Relaxed surfaces of Nb3Mn3AlSi2 (P-62m)

Miller indices refer to the conventional cell with roughly a = 6.6 Å, c = 3.6 Å. A slab's termination, or an adsorbate's site, needn't be the most stable one. Unless it was free, the lattice is the bulk crystal's, which may come from another functional.

A (11-21) slab (5 Al, 15 Mn, 15 Nb and 10 Si atoms, net moment 40.3 μB), relaxed in r2SCAN with the first 15 atoms held:
45
Lattice="7.5004 0 0 -1.1202 7.4162 0 0 0 25.7316" pbc="T T F"
Al 0.877 1.019 11.041
Mn 2.481 2.884 11.025
Si 6.38 4.51 12.257
Si 3.507 6.982 12.257
Nb 5.05 2.199 12.449
Nb 1.42 5.322 12.449
Mn 2.481 0.677 12.873
Mn 0.299 2.554 12.873
Nb 6.047 7.029 13.09
Al 2.63 3.057 13.474
Mn 4.234 4.922 13.459
Si 6.38 1.604 14.691
Si 0.633 6.548 14.691
Nb 6.804 4.237 14.883
Nb 3.173 7.36 14.883
Si 2.892 0.408 7.388
Si -0.028 2.921 7.388
Nb 5.345 1.291 7.79
Nb 0.478 5.478 7.79
Mn 5.265 3.958 7.946
Mn 3.128 5.797 7.946
Nb 2.515 2.923 8.34
Al 5.514 6.41 8.381
Mn 0.75 0.871 8.525
Si 4.624 2.476 9.901
Si 1.758 4.942 9.901
Nb 3.298 0.148 10.058
Nb -0.346 3.284 10.058
Mn 6.049 0.464 10.373
Mn -0.444 6.05 10.373
Nb 4.324 5.026 10.63
Mn 4.235 2.749 15.377
Mn 2.085 4.598 15.377
Nb 1.433 1.666 15.478
Al 4.472 5.198 15.843
Mn 6.075 7.061 16.087
Nb 6.095 1.877 17.233
Nb 0.946 6.307 17.233
Si 3.555 1.107 17.264
Si 0.564 3.68 17.264
Nb 3.143 3.654 17.639
Mn 5.867 4.67 17.819
Mn 3.742 6.498 17.819
Mn 1.27 1.476 18.207
Al 6.054 7.037 18.73

A (20-21) slab (10 Al, 30 Mn, 30 Nb and 20 Si atoms, net moment 77.7 μB), relaxed in r2SCAN with the first 28 atoms held:
90
Lattice="6.5654 0 0 0 18.4317 0 0 0 25.9667" pbc="T T F"
Si 3.283 1.685 11.119
Nb 5.183 8.612 11.099
Si 0 10.9 11.119
Nb 1.9 17.828 11.099
Mn 4.904 5.708 11.865
Mn 1.621 14.924 11.865
Si 0 0.515 12.61
Nb 5.183 2.804 12.631
Si 3.283 9.731 12.61
Nb 1.9 12.019 12.631
Mn 4.114 0.234 12.969
Mn 0.831 4.82 12.997
Al 0 7.135 12.983
Nb 2.765 7.135 12.983
Mn 0.831 9.45 12.969
Mn 4.114 14.036 12.997
Al 3.283 16.351 12.983
Nb 6.048 16.351 12.983
Nb 1.9 2.25 13.336
Nb 5.183 11.466 13.336
Si 3.283 4.539 13.356
Si 0 13.754 13.356
Mn 4.904 8.562 14.102
Mn 1.621 17.778 14.102
Si 0 3.369 14.848
Si 3.283 12.585 14.848
Nb 5.183 5.658 14.868
Nb 1.9 14.873 14.868
Mn 4.851 18.213 7.426
Al 6.558 1.498 8.097
Si 3.314 4.055 8.102
Si 6.522 13.276 8.105
Al 2.99 10.584 8.152
Nb 1.925 6.268 8.4
Mn 4.08 12.902 8.407
Nb 5.165 15.528 8.4
Mn 0.876 3.838 8.468
Mn 4.07 8.342 8.54
Mn 0.688 17.526 8.491
Nb 2.716 1.442 8.651
Nb 5.917 10.678 8.663
Si 6.531 8.045 8.764
Si 3.123 17.197 8.781
Nb 5.108 5.785 9.011
Nb 1.78 14.948 9.015
Mn 4.9 2.836 9.506
Mn 1.569 12.091 9.528
Nb 5.16 18.418 10.348
Si 3.277 6.909 10.449
Nb 1.873 9.202 10.374
Si 6.55 16.116 10.457
Mn 0.798 1.868 10.587
Mn 4.061 11.065 10.573
Mn 0.806 6.596 10.692
Al 3.285 13.449 10.728
Mn 4.076 15.819 10.713
Al 6.559 4.232 10.75
Nb 2.77 4.287 10.791
Nb 6.028 13.496 10.797
Al 3.276 0.822 15.217
Nb 6.053 0.767 15.176
Al 0.002 10.036 15.239
Nb 2.745 9.989 15.17
Mn 0.793 7.666 15.254
Mn 4.089 16.889 15.275
Mn 4.08 3.185 15.38
Mn 0.778 12.42 15.394
Si 3.267 7.369 15.509
Si 6.56 16.577 15.518
Nb 1.877 5.068 15.619
Nb 5.156 14.283 15.593
Mn 4.852 11.395 16.439
Mn 1.618 2.218 16.461
Nb 5.063 8.537 16.952
Nb 1.825 17.7 16.956
Si 6.406 6.289 17.186
Si 3.248 15.441 17.202
Nb 5.999 3.612 17.316
Nb 2.634 12.808 17.304
Mn 0.788 15.144 17.426
Mn 4.159 1.216 17.499
Mn 3.97 5.959 17.476
Nb 1.882 7.957 17.567
Mn 0.798 10.583 17.56
Nb 5.208 17.217 17.566
Al 6.273 12.902 17.815
Si 0.031 0.999 17.865
Al 3.275 3.556 17.869
Si 3.24 10.21 17.861
Mn 1.568 5.272 18.541

A (0001) slab (3 Al, 9 Mn, 9 Nb and 6 Si atoms, net moment 23.3 μB), relaxed in r2SCAN with the first 9 atoms held:
27
Lattice="6.5654 0 0 -3.2827 5.6858 0 0 0 23.846" pbc="T T F"
Mn 4.904 0 11.016
Mn 0.831 1.439 11.016
Si 3.283 1.895 11.016
Si 0 3.791 11.016
Mn -2.452 4.247 11.016
Al 0 0 12.83
Nb 2.765 0 12.83
Nb -1.382 2.395 12.83
Nb 1.9 3.291 12.83
Mn 4.863 0 7.329
Mn 0.851 1.474 7.329
Mn -2.432 4.212 7.329
Si 3.283 1.895 7.452
Si 0 3.791 7.452
Al 0 0 9.153
Nb 2.775 0 9.246
Nb -1.387 2.403 9.246
Nb 1.895 3.283 9.246
Si 3.283 1.895 14.578
Si 0 3.791 14.578
Mn 4.945 0 14.768
Mn 0.81 1.403 14.768
Mn -2.473 4.283 14.768
Nb 2.758 0 16.229
Nb -1.379 2.389 16.229
Nb 1.904 3.297 16.229
Al 0 0 16.792

A (10-10) slab (2 Al, 6 Mn, 6 Nb and 4 Si atoms, net moment 16.6 μB), relaxed in r2SCAN with the first 7 atoms held:
18
Lattice="3.6264 0 0 0 6.5654 0 0 0 24.7125" pbc="T T F"
Mn 0 5.735 10.197
Al 1.813 0 11.637
Mn 0 1.662 11.637
Nb 1.813 3.8 11.637
Mn 0 5.735 13.076
Si 0 3.283 13.532
Nb 1.813 1.382 14.031
Mn 0 2.568 7.34
Si 0 0.005 7.84
Nb 1.813 4.71 8.463
Nb 1.813 1.396 9.231
Si 0 3.293 9.768
Nb 1.813 4.645 14.98
Si 0 0.052 15.364
Mn 0 2.492 15.973
Nb 1.813 0.471 17.138
Mn 0 5.007 17.214
Al 1.813 3.232 17.65
